Relaxed structures from a DFT study of CH3C(NH)NH2 adsorbed on Co(0001)

They can include metastable forms and reference structures, such as a clean host or a free molecule. Learned potentials proposed many of the starting structures, and made any amorphous part.

A slab (C2Co64H6N2, net moment 103.1 μB), relaxed in rev-vdW-DF2 with the first 32 atoms held:
74
Lattice="9.913 0 0 -4.9565 8.5849 0 0 0 25" pbc="T T F"
Co 0 1.431 6
Co 2.478 1.431 6
Co 4.957 1.431 6
Co 7.435 1.431 6
Co -1.239 3.577 6
Co 1.239 3.577 6
Co 3.717 3.577 6
Co 6.196 3.577 6
Co -2.478 5.723 6
Co 0 5.723 6
Co 2.478 5.723 6
Co 4.957 5.723 6
Co -3.717 7.87 6
Co -1.239 7.87 6
Co 1.239 7.87 6
Co 3.717 7.87 6
Co 1.239 0.715 8.001
Co 3.717 0.715 8.001
Co 6.196 0.715 8.001
Co 8.674 0.715 8.001
Co 0 2.862 8.001
Co 2.478 2.862 8.001
Co 4.957 2.862 8.001
Co 7.435 2.862 8.001
Co -1.239 5.008 8.001
Co 1.239 5.008 8.001
Co 3.717 5.008 8.001
Co 6.196 5.008 8.001
Co -2.478 7.154 8.001
Co 0 7.154 8.001
Co 2.478 7.154 8.001
Co 4.957 7.154 8.001
Co 0.007 1.427 10.037
Co 2.488 1.426 10.027
Co 4.968 1.424 10.01
Co 7.439 1.446 10.046
Co 1.239 3.576 10.033
Co 3.729 3.58 10.043
Co -2.467 5.717 10.018
Co 0.013 5.716 10.034
Co 1.251 7.849 10.031
Co -3.706 7.865 10.026
Co -1.23 7.861 10.032
Co 3.715 7.87 10.026
Co -1.25 3.563 10.053
Co 6.206 3.575 10.081
Co 2.499 5.708 10.058
Co 4.955 5.713 10.057
Co 6.195 0.668 11.941
Co 1.246 0.723 11.978
Co 3.718 0.704 11.964
Co 8.674 0.721 11.97
Co 4.922 2.782 12.008
Co -0.001 2.862 11.978
Co 2.457 2.854 11.959
Co -1.229 5.015 11.957
Co 1.26 5.001 11.985
Co 6.206 5.112 12.014
Co 0.005 7.139 11.982
Co 2.495 7.142 11.984
Co -2.468 7.173 11.969
Co 4.949 7.219 11.955
Co 7.417 2.853 12.094
Co 3.765 4.974 12.105
N 5.112 4.668 13.566
C 5.312 3.287 13.876
N 6.765 3.001 14.03
H 4.897 5.279 14.367
H 6.921 2.11 14.514
H 7.251 3.752 14.539
H 3.411 2.913 14.82
C 4.477 2.73 15.009
H 4.618 1.644 15.114
H 4.758 3.215 15.967

A slab (C2Co64H6N2, net moment 103.3 μB), relaxed in rev-vdW-DF2 with the first 32 atoms held:
74
Lattice="9.913 0 0 -4.9565 8.5849 0 0 0 25" pbc="T T F"
Co 0 1.431 6
Co 2.478 1.431 6
Co 4.957 1.431 6
Co 7.435 1.431 6
Co -1.239 3.577 6
Co 1.239 3.577 6
Co 3.717 3.577 6
Co 6.196 3.577 6
Co -2.478 5.723 6
Co 0 5.723 6
Co 2.478 5.723 6
Co 4.957 5.723 6
Co -3.717 7.87 6
Co -1.239 7.87 6
Co 1.239 7.87 6
Co 3.717 7.87 6
Co 1.239 0.715 8.001
Co 3.717 0.715 8.001
Co 6.196 0.715 8.001
Co 8.674 0.715 8.001
Co 0 2.862 8.001
Co 2.478 2.862 8.001
Co 4.957 2.862 8.001
Co 7.435 2.862 8.001
Co -1.239 5.008 8.001
Co 1.239 5.008 8.001
Co 3.717 5.008 8.001
Co 6.196 5.008 8.001
Co -2.478 7.154 8.001
Co 0 7.154 8.001
Co 2.478 7.154 8.001
Co 4.957 7.154 8.001
Co 0.015 1.419 10.04
Co 2.476 1.42 10.033
Co 4.966 1.426 10.031
Co 7.443 1.426 10.037
Co -1.234 3.572 10.031
Co 1.247 3.575 10.028
Co 3.731 3.573 10.024
Co 6.205 3.569 10.031
Co -2.467 5.734 10.035
Co 0.011 5.719 10.03
Co 2.486 5.723 10.033
Co 4.962 5.737 10.042
Co 1.247 7.867 10.034
Co 3.732 7.862 10.042
Co -1.25 7.849 10.054
Co -3.71 7.868 10.108
Co 3.757 0.719 11.946
Co 6.217 4.963 11.932
Co 6.207 0.707 11.983
Co 8.665 0.716 11.963
Co 1.245 0.786 12.037
Co -0.001 2.884 11.965
Co 2.5 2.881 11.951
Co 4.961 2.857 11.976
Co 7.449 2.853 11.982
Co -1.214 4.999 11.967
Co 1.245 5.009 11.977
Co 3.707 4.988 11.963
Co 0.014 7.147 11.975
Co 2.48 7.147 11.978
Co 4.919 7.122 12.076
Co -2.44 7.161 12.16
N -3.81 6.784 13.615
N 1.48 0.481 14.04
C -2.887 7.733 14.034
H 6.19 5.894 14.124
H 2.111 1.181 14.441
H 0.578 0.499 14.537
H -1.491 6.427 15.026
C -1.936 7.423 15.162
H -1.114 8.152 15.185
H -2.465 7.459 16.134

A slab (C2Co64H6N2, net moment 103.7 μB), relaxed in rev-vdW-DF2 with the first 32 atoms held:
74
Lattice="9.913 0 0 -4.9565 8.5849 0 0 0 25" pbc="T T F"
Co 0 1.431 6
Co 2.478 1.431 6
Co 4.957 1.431 6
Co 7.435 1.431 6
Co -1.239 3.577 6
Co 1.239 3.577 6
Co 3.717 3.577 6
Co 6.196 3.577 6
Co -2.478 5.723 6
Co 0 5.723 6
Co 2.478 5.723 6
Co 4.957 5.723 6
Co -3.717 7.87 6
Co -1.239 7.87 6
Co 1.239 7.87 6
Co 3.717 7.87 6
Co 1.239 0.715 8.001
Co 3.717 0.715 8.001
Co 6.196 0.715 8.001
Co 8.674 0.715 8.001
Co 0 2.862 8.001
Co 2.478 2.862 8.001
Co 4.957 2.862 8.001
Co 7.435 2.862 8.001
Co -1.239 5.008 8.001
Co 1.239 5.008 8.001
Co 3.717 5.008 8.001
Co 6.196 5.008 8.001
Co -2.478 7.154 8.001
Co 0 7.154 8.001
Co 2.478 7.154 8.001
Co 4.957 7.154 8.001
Co 2.489 1.425 10.028
Co 4.965 1.426 10.038
Co 7.442 1.422 10.032
Co 3.728 3.577 10.031
Co 6.205 3.576 10.037
Co -2.473 5.716 10.037
Co 0.011 5.721 10.031
Co 2.486 5.717 10.041
Co 4.964 5.719 10.043
Co -3.712 7.861 10.032
Co -1.231 7.864 10.038
Co 1.247 7.865 10.04
Co 3.727 7.866 10.041
Co 0.008 1.447 10.055
Co -1.209 3.559 10.064
Co 1.229 3.562 10.055
Co 1.255 0.695 11.956
Co 3.724 0.712 11.982
Co 6.196 0.711 11.982
Co 8.672 0.705 11.973
Co 2.505 2.859 11.954
Co 4.959 2.858 11.985
Co 7.413 2.861 11.958
Co -1.249 5.028 11.957
Co 1.248 5.015 11.972
Co 3.724 5.005 11.984
Co 6.199 5.006 11.989
Co -2.474 7.154 11.985
Co 0.004 7.157 11.982
Co 2.483 7.152 11.985
Co 4.962 7.151 11.984
Co 0.016 2.853 12.154
H 2.032 1.712 14.095
N -0.186 3.004 14.098
H -1.034 3.506 14.369
N 1.658 1.953 15.027
C 0.509 2.638 15.146
H 2.199 1.696 15.843
C 0.066 2.972 16.542
H -0.918 3.454 16.535
H 0.787 3.658 17.014
H 0.009 2.063 17.159
